Relaxed structures from a DFT study of interstitial H in amorphous In-Ga-Zn oxide (In:Ga:Zn = 2:1:2)

They can include metastable forms and reference structures, such as a clean host or a free molecule. Learned potentials proposed many of the starting structures, and made any amorphous part.

A periodic cell (Ga14HIn28O91Zn28, charge +1), relaxed in r2SCAN:
162
Lattice="12.7405 0 0 0 12.7405 0 0 0 12.7405" pbc="T T T"
O 5.901 7.305 0.039
Ga 8.152 11.272 0.054
Ga 3.229 1.461 0.329
O 2.2 12.621 0.361
O 1.235 9.686 0.517
In 1.65 4.878 0.715
O 11.881 12.077 0.697
O 12.623 3.672 0.835
In 11.109 5.439 0.789
Ga 8.138 2.309 0.903
O 0.25 6.545 1.024
Zn 4.196 7.686 0.994
O 7.901 0.416 1.1
O 2.94 3.188 1.059
O 9.671 7.098 1.082
In 7.55 6.591 1.259
O 9.415 10.784 1.339
O 10.114 1.911 1.423
O 3.429 5.95 1.449
In 4.772 4.114 1.548
In 5.918 0.446 1.737
O 8.584 4.028 1.696
O 6.413 2.587 1.98
In 0.189 10.734 2.027
O 3.877 0.902 2.142
O 7.625 8.538 2.114
In 9.69 8.892 2.244
In 10.084 12.645 2.157
O 6.289 5.414 2.379
O 11.811 8.936 2.449
O 4.538 8.692 2.599
O 11.003 4.732 2.804
Zn 3.422 11.862 2.817
Ga 9.938 3.195 2.87
In 0.03 3.38 2.947
Zn 0.27 7.024 2.907
O 1.238 4.989 2.999
O 5.396 11.532 2.969
Ga 7.174 3.945 3.133
O 1.017 1.6 3.261
In 6.284 9.491 3.348
O 1.935 10.755 3.268
O 11.58 11.732 3.381
In 3.054 5.767 3.548
O 4.091 3.716 3.618
Zn 2.999 9.086 3.604
In 2.96 1.883 3.77
H 9.922 5.552 3.827
O 1.914 7.556 3.789
O 8.92 0.11 3.938
O 11.25 2.302 4.061
O 8.542 3.046 4.071
Zn 12.367 0.554 4.166
O 9.635 9.208 4.368
Zn 11.618 9.248 4.452
Zn 9.033 11.082 4.642
O 9.542 5.872 4.692
O 12.23 7.285 4.691
O 3.41 12.618 4.755
O 6.591 4.445 4.945
O 7.063 10.72 4.905
O 6.648 8.026 5.028
O 6.077 1.454 5.177
In 5.474 12.177 5.18
In 8.212 1.395 5.403
O 3.838 6.09 5.361
In 1.925 11.224 5.488
In 4.948 3.194 5.569
Ga 11.159 6.209 5.645
Zn 1.156 7.985 5.628
O 3.031 9.409 5.641
O 0.199 9.859 5.703
O 2.91 2.534 5.822
Zn 8.425 4.506 5.794
In 8.615 7.971 5.842
O 0.373 12.697 5.838
Zn 11.146 2.865 5.913
In 5.845 6.256 5.872
O 11.847 4.696 6.309
O 9.974 11.414 6.359
Zn 6.182 9.422 6.481
O 9.294 2.895 6.586
O 10.373 7.41 6.775
In 1.62 1.341 6.941
Zn 2.934 5.383 6.884
O 7.798 6.123 6.882
O 5.221 10.993 6.891
O 7.604 0.137 7.12
In 11.908 11.173 7.051
O 4.86 4.595 7.186
Ga 3.328 8.52 7.224
O 12.469 2.388 7.259
O 1.989 7.241 7.302
O 5.084 7.755 7.329
O 7.971 9.423 7.343
Ga 8.512 11.247 7.424
O 2.223 11.963 7.548
Ga -0.001 4.253 7.895
O 6.95 2.801 8.168
O 1.799 4.589 8.161
O 4.676 0.733 8.338
Ga 6.474 0.997 8.359
Zn 8.892 2.952 8.506
O 11.981 9.562 8.469
In 4.029 11.418 8.5
In 11.137 7.76 8.624
Ga 5.739 4.095 8.691
O 12.105 12.325 8.744
Zn 8.276 6.128 8.771
O 3.353 9.45 8.797
O 12.267 6.053 8.878
O 1.654 1.498 9.046
Ga 5.289 7.307 9.109
In 11.732 1.53 9.2
O 8.736 11.14 9.227
Zn 1.261 12.296 9.248
O 9.664 1.427 9.392
O 6.351 5.736 9.456
In 1.605 6.277 9.495
Zn 8.05 9.314 9.47
Zn 3.537 1.589 9.649
O 12.234 3.562 9.597
O 9.197 4.579 9.586
O 9.242 7.675 9.567
O 4.79 3.186 9.936
O 3.727 6.732 9.9
O 6.233 8.651 9.911
Ga 8.767 0.013 10.127
O 6.949 0.485 10.1
Zn 0.006 9.865 10.139
Zn 11.258 5.042 10.382
Zn 3.121 8.538 10.49
O 1.178 8.112 10.582
O 3.959 11.702 10.598
Zn 1.069 2.886 10.692
O 1.026 11.301 10.856
Zn 3.543 4.104 11.212
O 12.392 1.519 11.312
O 1.768 4.876 11.254
Zn 5.575 12.446 11.274
O 2.772 2.173 11.361
Ga 8.745 4.306 11.4
Zn 5.913 2.611 11.508
Zn 6.116 5.869 11.474
O 11.312 6.581 11.616
O 11.291 9.308 11.583
In 9.576 7.798 11.693
O 9.38 12.194 11.744
O 8.225 9.435 11.806
O 7.802 2.807 11.874
O 8.081 5.954 11.921
In 6.077 9.208 11.93
O 10.434 4.049 12.046
In 2.677 10.835 12.128
Zn 0.471 0.048 12.198
O 5.198 4.371 12.242
O 3.918 9.103 12.185
Zn 10.835 11.012 12.24
In 0.118 8.104 12.421
O 5.098 1.157 12.543
O 6.317 11.19 12.633
Zn 11.379 2.422 12.659

A periodic cell (Ga14HIn28O91Zn28, charge +1), relaxed in HSE06:
162
Lattice="12.7405 0 0 0 12.7405 0 0 0 12.7405" pbc="T T T"
O 5.899 7.325 0.036
Ga 8.143 11.255 0.06
Ga 3.229 1.462 0.32
O 2.214 12.616 0.343
O 1.227 9.689 0.505
In 1.65 4.889 0.725
O 11.89 12.05 0.685
O 12.633 3.681 0.837
In 11.108 5.447 0.789
Ga 8.14 2.285 0.903
O 2.965 3.216 1.004
O 0.247 6.552 1.024
Zn 4.2 7.702 1.005
O 7.877 0.413 1.113
O 9.66 7.109 1.086
In 7.539 6.633 1.253
O 9.405 10.783 1.35
O 10.127 1.878 1.433
O 3.43 5.957 1.47
In 4.775 4.127 1.554
In 5.9 0.473 1.74
O 8.59 3.973 1.697
O 6.394 2.591 1.983
In 0.187 10.728 2.022
O 3.858 0.919 2.138
O 7.627 8.55 2.135
In 10.082 12.63 2.169
In 9.688 8.893 2.252
O 6.321 5.408 2.35
O 11.8 8.949 2.46
O 4.538 8.731 2.6
O 10.99 4.721 2.78
Zn 3.421 11.866 2.807
Ga 9.938 3.172 2.87
In 0.023 3.39 2.936
Zn 0.278 7.026 2.913
O 1.235 4.988 2.994
O 5.399 11.56 2.959
Ga 7.184 3.938 3.116
O 1.023 1.636 3.267
In 6.281 9.503 3.345
O 1.928 10.758 3.26
O 11.598 11.76 3.356
O 4.074 3.704 3.609
In 3.042 5.753 3.554
Zn 2.99 9.087 3.608
In 2.958 1.871 3.782
H 9.948 5.517 3.832
O 1.924 7.544 3.793
O 8.939 0.113 3.958
O 11.262 2.327 4.068
O 8.539 3.04 4.073
Zn 12.379 0.572 4.161
O 9.625 9.202 4.37
Zn 11.61 9.235 4.462
O 9.568 5.843 4.69
O 12.237 7.284 4.703
Zn 9.018 11.081 4.662
O 3.407 12.607 4.74
O 6.585 4.452 4.926
O 7.042 10.726 4.889
O 6.655 8.028 5.032
O 6.072 1.455 5.2
In 5.462 12.185 5.17
O 3.862 6.048 5.345
In 8.202 1.397 5.402
In 1.92 11.23 5.483
In 4.943 3.208 5.551
Zn 1.163 7.999 5.628
O 3.007 9.414 5.644
Ga 11.159 6.213 5.651
O 0.19 9.875 5.706
O 2.927 2.501 5.824
Zn 8.418 4.505 5.78
O 0.385 12.703 5.832
Zn 11.137 2.885 5.926
In 5.854 6.259 5.862
In 8.607 7.983 5.853
O 11.84 4.711 6.339
O 9.981 11.389 6.371
Zn 6.182 9.436 6.476
O 9.28 2.889 6.586
O 10.365 7.418 6.768
In 1.609 1.341 6.937
Zn 2.953 5.412 6.908
O 7.797 6.129 6.876
O 5.202 11.001 6.869
O 7.62 0.139 7.125
In 11.911 11.173 7.054
O 4.871 4.581 7.182
Ga 3.328 8.529 7.223
O 12.471 2.397 7.264
O 2.002 7.246 7.289
O 5.078 7.752 7.318
O 7.967 9.437 7.338
Ga 8.524 11.254 7.437
O 2.231 11.969 7.536
Ga 0.004 4.255 7.905
O 6.95 2.796 8.194
O 1.793 4.614 8.172
O 4.692 0.723 8.347
Ga 6.483 0.993 8.362
Zn 8.89 2.938 8.516
O 11.968 9.565 8.475
In 4.028 11.426 8.486
In 11.136 7.763 8.608
Ga 5.734 4.088 8.694
O 12.116 12.346 8.716
Zn 8.273 6.117 8.775
O 3.365 9.46 8.786
O 12.264 6.071 8.899
O 1.662 1.503 9.028
Ga 5.285 7.303 9.094
In 11.736 1.535 9.204
O 8.742 11.136 9.233
Zn 1.263 12.302 9.234
O 9.677 1.413 9.399
O 6.341 5.735 9.453
In 1.6 6.264 9.524
Zn 8.059 9.305 9.47
Zn 3.539 1.612 9.624
O 12.231 3.564 9.597
O 9.19 4.572 9.605
O 9.257 7.668 9.566
O 4.792 3.191 9.946
O 3.718 6.744 9.874
O 6.236 8.638 9.902
Ga 8.768 0.007 10.133
O 6.957 0.469 10.094
Zn 0.008 9.845 10.145
Zn 11.243 5.044 10.382
Zn 3.119 8.539 10.474
O 1.178 8.098 10.592
O 3.964 11.682 10.583
Zn 1.067 2.883 10.698
O 1.033 11.294 10.836
O 12.394 1.517 11.311
Zn 3.54 4.072 11.258
O 1.773 4.88 11.272
Zn 5.571 12.44 11.27
O 2.768 2.158 11.35
Ga 8.745 4.304 11.422
Zn 5.913 2.618 11.524
Zn 6.12 5.873 11.479
O 11.302 6.577 11.637
O 11.297 9.295 11.591
In 9.583 7.794 11.694
O 9.362 12.173 11.748
O 8.224 9.407 11.813
O 7.805 2.803 11.883
O 8.078 5.95 11.937
In 6.067 9.207 11.902
O 10.433 4.053 12.061
In 2.672 10.838 12.11
Zn 0.47 0.031 12.191
O 3.912 9.114 12.171
Zn 10.819 10.997 12.248
O 5.207 4.378 12.253
In 0.121 8.104 12.424
O 5.095 1.149 12.542
O 6.322 11.166 12.607
Zn 11.384 2.427 12.666

A periodic cell (Ga14In28O91Zn28), relaxed in r2SCAN:
161
Lattice="12.7405 0 0 0 12.7405 0 0 0 12.7405" pbc="T T T"
Ga 8.151 11.245 0.037
O 5.907 7.302 0.08
Ga 3.231 1.454 0.343
O 2.191 12.628 0.368
O 1.224 9.725 0.543
In 1.666 4.872 0.708
O 11.872 12.132 0.705
O 12.67 3.637 0.782
In 11.111 5.457 0.806
Ga 8.147 2.368 0.961
O 0.276 6.536 1.039
Zn 4.203 7.689 1.021
O 7.912 0.454 1.122
O 2.959 3.184 1.058
O 9.676 7.125 1.074
In 7.584 6.56 1.304
O 9.406 10.811 1.34
O 10.085 1.992 1.462
O 3.435 5.947 1.457
In 4.783 4.103 1.569
O 8.575 4.141 1.729
In 5.935 0.465 1.768
O 6.435 2.618 2.014
O 7.606 8.536 2.12
In 0.15 10.777 2.051
O 3.88 0.893 2.158
In 9.671 8.91 2.248
In 10.013 12.703 2.175
O 6.25 5.44 2.418
O 11.787 8.979 2.424
O 4.498 8.727 2.609
O 11.131 4.732 2.788
Zn 3.433 11.841 2.835
In 0.045 3.329 2.892
Ga 9.939 3.333 2.921
Zn 0.285 6.872 2.945
O 1.275 4.938 2.992
O 5.403 11.536 2.977
Ga 7.171 4.005 3.19
O 1.018 1.562 3.272
O 1.913 10.764 3.281
In 6.265 9.478 3.367
O 11.524 11.788 3.375
O 4.087 3.694 3.633
In 3.073 5.746 3.556
Zn 2.951 9.072 3.628
In 2.958 1.858 3.794
O 1.906 7.517 3.827
O 8.857 0.112 3.961
O 11.24 2.323 4.071
O 8.527 3.05 4.066
Zn 12.32 0.578 4.194
O 9.61 9.226 4.357
Zn 11.589 9.174 4.447
O 12.197 7.231 4.649
Zn 9.025 11.08 4.648
O 9.302 5.993 4.753
O 3.409 12.599 4.771
O 7.045 10.711 4.923
O 6.562 4.441 4.996
O 6.58 8.018 5.042
O 6.048 1.454 5.191
In 5.473 12.166 5.208
In 8.185 1.423 5.417
O 3.816 6.056 5.386
Ga 10.983 6.168 5.477
In 1.895 11.219 5.494
In 4.924 3.193 5.601
Zn 1.087 7.934 5.642
O 3.026 9.425 5.653
O 0.168 9.833 5.696
O 2.887 2.522 5.837
Zn 8.43 4.587 5.813
In 8.592 7.854 5.771
O 0.347 12.688 5.847
Zn 11.108 2.905 5.907
In 5.81 6.251 5.923
O 11.747 4.741 6.31
O 9.95 11.441 6.371
Zn 6.18 9.401 6.493
O 9.254 2.921 6.592
O 10.422 7.485 6.692
Zn 2.894 5.379 6.902
O 5.231 10.982 6.929
In 1.576 1.348 6.952
O 7.686 6.136 7.004
O 7.573 0.135 7.123
In 11.876 11.152 7.052
O 4.809 4.578 7.231
Ga 3.286 8.53 7.237
O 12.44 2.418 7.251
O 1.95 7.249 7.311
O 7.973 9.392 7.326
O 5.032 7.755 7.36
Ga 8.471 11.226 7.407
O 2.202 11.967 7.552
Ga 12.671 4.301 7.881
O 6.924 2.797 8.185
O 1.74 4.601 8.161
O 4.653 0.731 8.342
Ga 6.452 0.994 8.368
Zn 8.867 2.966 8.509
In 11.113 7.758 8.549
O 11.967 9.57 8.495
In 4.006 11.417 8.507
Ga 5.716 4.086 8.72
O 12.079 12.342 8.725
Zn 8.236 6.137 8.841
O 3.297 9.463 8.813
O 12.242 6.067 8.903
O 1.625 1.497 9.056
Ga 5.261 7.289 9.129
In 11.706 1.546 9.189
O 8.677 11.135 9.218
Zn 1.224 12.286 9.244
O 9.636 1.429 9.387
Zn 8.028 9.285 9.423
O 6.304 5.718 9.516
In 1.575 6.277 9.52
O 12.199 3.577 9.591
O 9.177 4.579 9.61
O 9.251 7.678 9.579
Zn 3.511 1.566 9.666
O 3.687 6.741 9.912
O 6.222 8.628 9.926
O 4.782 3.153 9.962
Ga 8.746 0.007 10.116
O 6.93 0.503 10.116
Zn 12.733 9.836 10.171
Zn 11.249 5.059 10.406
Zn 3.098 8.544 10.507
O 1.161 8.11 10.631
O 3.943 11.72 10.607
Zn 1.04 2.89 10.695
O 1.01 11.301 10.859
Zn 3.539 4.069 11.235
O 1.769 4.859 11.249
O 12.36 1.522 11.301
Zn 5.566 12.443 11.292
O 2.745 2.154 11.373
Ga 8.74 4.318 11.422
Zn 5.927 2.597 11.521
Zn 6.108 5.867 11.522
O 11.323 6.592 11.648
O 11.286 9.329 11.626
In 9.587 7.816 11.7
O 9.363 12.192 11.732
O 8.217 9.435 11.817
O 7.802 2.827 11.922
O 8.078 5.966 11.935
In 6.079 9.193 11.946
O 10.43 4.065 12.066
In 2.664 10.842 12.137
Zn 0.466 0.065 12.192
O 3.916 9.109 12.194
O 5.195 4.354 12.261
Zn 10.833 11.04 12.277
In 0.106 8.133 12.488
O 5.1 1.155 12.566
O 6.316 11.187 12.637
Zn 11.356 2.423 12.667

A periodic cell (Ga14HIn28O91Zn28, net moment 1 μB), relaxed in r2SCAN:
162
Lattice="12.7405 0 0 0 12.7405 0 0 0 12.7405" pbc="T T T"
O 5.987 7.247 0.087
Ga 3.246 1.429 0.33
Ga 8.084 11.681 0.265
O 2.203 12.609 0.369
O 1.321 9.64 0.569
In 1.66 4.809 0.652
In 11.05 5.392 0.739
O 11.882 11.996 0.663
O 12.606 3.672 0.797
Zn 4.263 7.732 0.943
O 9.734 7.198 1.022
Ga 8.331 2.533 1.128
O 3.024 3.187 1.068
O 0.38 6.486 1.051
O 7.829 0.515 1.257
O 10.121 1.885 1.264
In 7.713 6.453 1.3
In 4.829 4.285 1.425
O 3.424 5.986 1.38
O 9.383 10.883 1.358
O 8.993 4.435 1.593
O 6.483 2.737 1.833
In 5.857 0.643 1.909
In 0.197 10.721 2.019
O 7.585 8.501 2.094
In 10.177 0.028 2.19
In 9.629 8.954 2.199
O 3.778 1.02 2.259
O 6.342 5.42 2.46
O 11.768 8.951 2.477
O 4.468 8.562 2.678
O 11.368 5.259 2.83
In 12.577 3.459 2.893
Zn 12.682 7.072 2.874
O 5.354 11.581 2.97
Zn 3.36 12.046 3.035
O 1.686 4.407 3.108
O 0.836 1.673 3.333
Ga 9.725 4.237 3.342
In 6.227 9.448 3.334
O 1.908 10.795 3.304
In 2.756 2.499 3.425
Ga 6.634 3.837 3.433
O 11.625 11.771 3.372
In 3.014 5.969 3.452
Zn 2.857 9.1 3.501
O 4.553 3.683 3.577
O 1.722 7.562 3.677
O 8.28 3.041 3.78
O 8.989 0.079 3.959
O 10.924 2.886 3.974
Zn 12.438 0.486 4.285
O 9.583 9.159 4.347
Zn 11.545 9.198 4.51
Zn 9.013 11.05 4.639
O 9.408 5.562 4.681
O 12.166 7.254 4.772
O 7.054 10.652 4.875
O 6.569 7.968 5.033
O 3.445 12.447 4.989
O 6.085 1.403 5.055
O 6.515 4.346 5.247
In 5.504 12.109 5.229
In 8.222 1.466 5.263
O 3.755 6.011 5.309
H 11.111 1.051 5.4
Ga 11.028 6.042 5.48
O 2.838 2.55 5.645
Zn 1.111 7.925 5.626
O 2.95 9.233 5.645
In 1.948 11.096 5.573
In 4.874 2.998 5.726
O 0.154 9.807 5.726
In 8.546 7.926 5.833
Zn 11.189 2.736 5.869
In 5.738 6.208 5.911
O 0.435 12.593 5.92
Zn 8.341 4.543 6.007
O 11.795 4.609 6.292
O 9.967 11.287 6.367
O 9.258 2.877 6.508
Zn 6.152 9.315 6.517
O 10.284 7.241 6.69
Zn 2.857 5.302 6.831
In 1.725 1.274 6.888
O 7.577 0.103 7.041
O 7.676 6.172 6.952
O 5.282 10.909 6.956
In 11.891 11.12 7.095
O 12.513 2.317 7.23
O 4.714 4.509 7.264
O 1.942 7.174 7.33
Ga 3.276 8.453 7.278
O 7.956 9.373 7.349
O 5.021 7.681 7.352
Ga 8.464 11.209 7.398
O 2.224 11.864 7.613
Ga 12.724 4.206 7.85
O 6.901 2.764 8.061
O 1.775 4.525 8.149
O 4.664 0.718 8.215
Ga 6.469 0.953 8.31
Zn 8.853 2.881 8.432
In 11.153 7.688 8.459
O 11.994 9.499 8.49
In 4.051 11.371 8.507
Ga 5.707 4.027 8.711
Zn 8.264 6.108 8.798
O 3.365 9.404 8.837
O 12.093 12.27 8.788
O 12.274 6.004 8.854
O 1.725 1.454 9.002
Ga 5.284 7.246 9.131
In 11.711 1.485 9.176
O 8.711 11.132 9.199
O 9.639 1.383 9.343
Zn 1.258 12.267 9.269
O 12.242 3.5 9.541
O 9.131 4.493 9.506
O 6.331 5.666 9.457
In 1.612 6.241 9.473
O 9.328 7.6 9.501
Zn 8.113 9.264 9.512
Zn 3.59 1.426 9.711
O 3.717 6.682 9.918
O 6.251 8.569 9.916
O 4.871 3.034 9.978
O 6.924 0.499 10.078
Ga 8.738 12.723 10.113
Zn 12.732 9.803 10.184
Zn 11.356 5.018 10.37
Zn 3.161 8.489 10.543
Zn 1.102 2.813 10.604
O 1.224 8.063 10.607
O 3.927 11.852 10.57
O 1.064 11.237 10.864
Zn 3.577 4.04 11.118
O 1.794 4.799 11.206
O 12.429 1.474 11.269
Ga 8.791 4.244 11.332
Zn 5.593 12.428 11.313
O 2.783 2.134 11.37
Zn 6.221 5.879 11.461
Zn 6.002 2.575 11.613
O 11.42 6.539 11.64
In 9.675 7.738 11.633
O 8.344 9.309 11.622
O 11.362 9.287 11.644
O 9.332 12.237 11.757
O 10.514 4.017 11.892
O 8.168 5.911 11.878
O 7.859 2.843 12.037
In 6.279 9.139 11.959
O 5.215 4.394 12.149
In 2.72 10.829 12.145
O 4.036 9.141 12.171
Zn 0.453 12.719 12.176
Zn 10.684 10.938 12.289
In 0.193 8.054 12.46
O 5.102 1.119 12.614
Zn 11.359 2.366 12.597
O 6.395 11.15 12.563

A periodic cell (Ga14HIn28O91Zn28, net moment 1 μB), relaxed in HSE06:
162
Lattice="12.7405 0 0 0 12.7405 0 0 0 12.7405" pbc="T T T"
O 5.988 7.269 0.095
Ga 3.252 1.43 0.325
Ga 8.062 11.655 0.313
O 2.214 12.6 0.35
O 1.314 9.613 0.522
O 11.877 11.917 0.605
In 1.667 4.812 0.673
O 12.616 3.686 0.823
In 11.049 5.376 0.788
Zn 4.25 7.757 0.944
O 3.06 3.21 1.046
Ga 8.362 2.523 1.147
O 0.39 6.485 1.063
O 9.714 7.169 1.055
O 10.148 1.847 1.236
In 7.692 6.483 1.314
O 7.868 0.455 1.376
In 4.847 4.306 1.443
O 3.438 5.992 1.403
O 9.376 10.847 1.381
O 9.033 4.345 1.659
O 6.525 2.713 1.847
In 5.851 0.647 1.88
In 0.189 10.645 1.966
In 10.286 12.709 1.996
O 7.583 8.501 2.134
O 3.787 1.031 2.226
In 9.62 8.923 2.22
O 6.382 5.396 2.46
O 11.746 8.945 2.484
O 4.449 8.594 2.683
In 12.596 3.447 2.915
O 11.386 5.212 2.866
Zn 12.682 7.072 2.88
O 5.328 11.597 2.942
Zn 3.33 12.048 2.972
O 0.929 1.681 3.141
O 1.707 4.408 3.112
In 6.205 9.463 3.323
O 1.854 10.816 3.277
O 11.619 11.8 3.312
In 2.802 2.519 3.395
Ga 6.667 3.818 3.44
Ga 9.775 4.135 3.395
In 2.986 6.001 3.452
Zn 2.844 9.13 3.526
O 4.607 3.641 3.571
O 1.714 7.583 3.69
O 8.283 2.985 3.861
O 10.989 2.77 4.034
Zn 0.022 0.359 4.058
O 9.239 0.157 4.169
O 9.58 9.139 4.364
Zn 11.546 9.198 4.511
H 10.112 0.17 4.587
O 9.463 5.478 4.713
Zn 8.939 10.968 4.696
O 12.158 7.286 4.772
O 7.032 10.736 4.806
O 3.392 12.446 4.924
O 6.046 1.401 5.143
O 6.576 8.019 5.056
In 5.423 12.122 5.185
O 6.518 4.367 5.251
O 3.784 5.966 5.28
In 8.117 1.544 5.423
Ga 11.037 6.076 5.493
O 2.818 2.534 5.615
Zn 1.101 7.949 5.632
O 2.93 9.267 5.647
In 1.929 11.125 5.584
In 4.836 3.047 5.716
O 0.145 9.85 5.724
Zn 11.161 2.903 5.926
In 5.745 6.239 5.89
In 8.535 7.955 5.884
O 0.387 12.654 5.853
Zn 8.33 4.578 6.034
O 11.885 4.718 6.327
O 9.972 11.353 6.355
Zn 6.141 9.35 6.543
O 9.265 2.906 6.575
O 10.277 7.266 6.7
In 1.654 1.317 6.872
Zn 2.87 5.348 6.851
O 5.25 10.946 6.914
O 7.667 6.211 6.965
O 7.625 0.15 7.109
In 11.894 11.139 7.09
O 12.477 2.348 7.234
O 4.72 4.519 7.269
O 1.953 7.185 7.307
O 5.016 7.7 7.34
Ga 3.271 8.473 7.27
O 7.96 9.445 7.338
Ga 8.508 11.26 7.446
O 2.21 11.908 7.581
Ga 0.008 4.229 7.882
O 6.914 2.779 8.1
O 4.678 0.72 8.236
O 1.792 4.551 8.176
Ga 6.467 0.975 8.352
Zn 8.856 2.891 8.507
In 11.161 7.692 8.468
O 11.971 9.514 8.477
In 4.032 11.4 8.483
Ga 5.705 4.043 8.718
O 12.102 12.313 8.742
Zn 8.262 6.115 8.823
O 3.358 9.436 8.811
O 12.288 6.034 8.904
O 1.725 1.479 8.981
Ga 5.294 7.259 9.114
In 11.717 1.511 9.176
O 8.762 11.148 9.234
Zn 1.255 12.294 9.253
O 9.658 1.391 9.399
O 6.328 5.682 9.465
In 1.628 6.231 9.506
O 9.34 7.607 9.513
Zn 8.14 9.278 9.539
O 12.248 3.517 9.56
O 9.133 4.513 9.554
Zn 3.585 1.473 9.682
O 3.724 6.711 9.893
O 6.263 8.582 9.9
O 4.883 3.052 9.99
O 6.936 0.495 10.1
Zn 0.017 9.774 10.166
Ga 8.743 12.739 10.157
Zn 11.352 5.029 10.394
Zn 3.168 8.508 10.515
Zn 1.113 2.82 10.609
O 1.23 8.056 10.597
O 3.932 11.82 10.552
O 1.069 11.236 10.832
Zn 3.591 4.023 11.17
O 1.815 4.808 11.234
O 12.443 1.471 11.264
Zn 5.581 12.41 11.309
O 2.79 2.13 11.37
Ga 8.794 4.244 11.376
Zn 6.218 5.889 11.474
Zn 6.017 2.58 11.63
O 11.367 9.243 11.613
O 8.347 9.279 11.643
O 11.408 6.525 11.695
In 9.672 7.708 11.652
O 9.306 12.22 11.803
O 10.514 4.031 11.925
O 8.161 5.9 11.922
In 6.268 9.139 11.936
O 7.881 2.822 12.059
In 2.718 10.83 12.118
O 5.242 4.393 12.176
O 4.034 9.15 12.155
Zn 10.639 10.871 12.221
Zn 0.463 12.7 12.154
In 0.197 8.015 12.435
O 5.115 1.112 12.607
Zn 11.398 2.4 12.588
O 6.396 11.135 12.564

A periodic cell (Ga14HIn28O91Zn28, charge -1), relaxed in r2SCAN:
162
Lattice="12.7405 0 0 0 12.7405 0 0 0 12.7405" pbc="T T T"
O 5.984 7.245 0.086
Ga 8.094 11.688 0.245
Ga 3.246 1.432 0.332
O 2.2 12.618 0.365
O 1.317 9.665 0.585
In 1.653 4.807 0.657
In 11.062 5.407 0.729
O 11.891 12.009 0.674
O 12.599 3.675 0.814
Zn 4.263 7.725 0.95
O 0.411 6.503 1.039
O 9.727 7.211 1.004
Ga 8.331 2.53 1.121
O 3.012 3.182 1.071
O 7.811 0.532 1.197
O 10.112 1.874 1.244
In 7.712 6.449 1.296
O 9.391 10.886 1.337
In 4.813 4.277 1.44
O 3.423 5.983 1.39
O 8.99 4.458 1.577
O 6.481 2.738 1.824
In 5.864 0.643 1.909
O 7.582 8.503 2.083
In 0.204 10.749 2.056
In 10.198 0.025 2.194
In 9.631 8.958 2.187
O 3.777 1.016 2.263
O 6.336 5.417 2.458
O 11.77 8.956 2.47
O 4.464 8.561 2.68
O 11.378 5.346 2.805
In 12.559 3.475 2.919
Zn 12.65 7.065 2.882
O 5.382 11.577 2.96
Zn 3.395 12.034 3.048
O 1.684 4.399 3.108
Ga 9.72 4.29 3.326
In 6.226 9.445 3.33
O 1.937 10.792 3.308
O 0.782 1.681 3.438
Ga 6.627 3.829 3.43
O 11.622 11.773 3.396
In 2.721 2.469 3.452
In 2.991 5.968 3.457
Zn 2.853 9.086 3.519
O 4.544 3.653 3.578
O 1.702 7.559 3.69
O 8.278 3.059 3.767
O 8.873 0.031 3.866
O 10.884 2.979 3.943
O 9.577 9.14 4.33
Zn 12.244 0.562 4.433
Zn 11.54 9.207 4.507
Zn 9.016 11.039 4.617
O 9.39 5.612 4.672
O 12.148 7.266 4.799
O 7.053 10.622 4.888
O 6.561 7.954 5.023
O 3.498 12.433 4.995
O 6.132 1.403 5.067
In 8.299 1.459 5.228
O 6.504 4.352 5.239
In 5.551 12.113 5.248
O 3.744 6.005 5.31
H 10.932 0.981 5.447
Ga 11.027 6.031 5.497
Zn 1.09 7.929 5.64
O 2.977 9.243 5.647
In 1.968 11.107 5.572
O 2.857 2.538 5.664
In 4.891 2.977 5.725
O 0.165 9.8 5.715
In 8.545 7.904 5.812
Zn 11.146 2.66 5.862
In 5.728 6.202 5.909
O 0.476 12.562 5.931
Zn 8.334 4.552 5.989
O 11.795 4.6 6.29
O 9.969 11.2 6.347
O 9.226 2.906 6.511
Zn 6.152 9.302 6.51
O 10.258 7.211 6.714
Zn 2.86 5.292 6.835
In 1.713 1.271 6.894
O 7.608 0.088 7.033
O 7.658 6.168 6.951
O 5.333 10.916 6.989
In 11.906 11.143 7.07
O 12.557 2.322 7.242
O 4.718 4.499 7.263
O 1.94 7.18 7.331
Ga 3.275 8.456 7.278
O 7.952 9.341 7.35
O 5.016 7.673 7.351
Ga 8.469 11.177 7.382
O 2.258 11.849 7.631
Ga 12.733 4.183 7.83
O 6.906 2.757 8.082
O 4.69 0.714 8.229
O 1.778 4.534 8.157
Ga 6.497 0.938 8.301
Zn 8.859 2.885 8.43
In 11.159 7.704 8.451
O 12.009 9.51 8.474
In 4.075 11.365 8.521
Ga 5.712 4.023 8.712
Zn 8.274 6.111 8.784
O 3.385 9.394 8.843
O 12.099 12.267 8.789
O 12.277 6.023 8.857
O 1.748 1.442 9.015
Ga 5.28 7.241 9.13
In 11.732 1.493 9.151
O 8.737 11.114 9.182
O 9.657 1.383 9.331
Zn 1.27 12.256 9.263
O 12.249 3.513 9.544
O 9.136 4.5 9.504
O 6.332 5.665 9.457
In 1.603 6.245 9.476
O 9.334 7.6 9.5
Zn 8.109 9.255 9.503
Zn 3.604 1.432 9.71
O 3.716 6.676 9.923
O 6.246 8.564 9.918
O 4.871 3.045 9.988
O 6.949 0.475 10.068
Ga 8.765 12.71 10.089
Zn 12.735 9.81 10.173
Zn 11.36 5.03 10.36
Zn 3.166 8.487 10.549
Zn 1.109 2.81 10.595
O 1.229 8.074 10.612
O 3.943 11.835 10.586
O 1.067 11.237 10.867
Zn 3.573 4.048 11.121
O 1.791 4.803 11.209
O 12.43 1.479 11.265
Ga 8.796 4.256 11.329
Zn 5.609 12.436 11.311
O 2.789 2.141 11.373
Zn 6.217 5.876 11.46
Zn 5.996 2.588 11.628
O 11.426 6.549 11.639
In 9.68 7.746 11.625
O 8.34 9.309 11.609
O 11.368 9.295 11.638
O 9.351 12.229 11.737
O 10.518 4.028 11.888
O 8.164 5.919 11.87
O 7.856 2.86 12.03
In 6.279 9.138 11.96
O 5.206 4.401 12.163
O 4.034 9.137 12.181
In 2.721 10.832 12.154
Zn 0.453 12.724 12.172
Zn 10.703 10.944 12.299
In 0.202 8.077 12.47
O 5.1 1.122 12.611
Zn 11.363 2.375 12.595
O 6.404 11.147 12.557
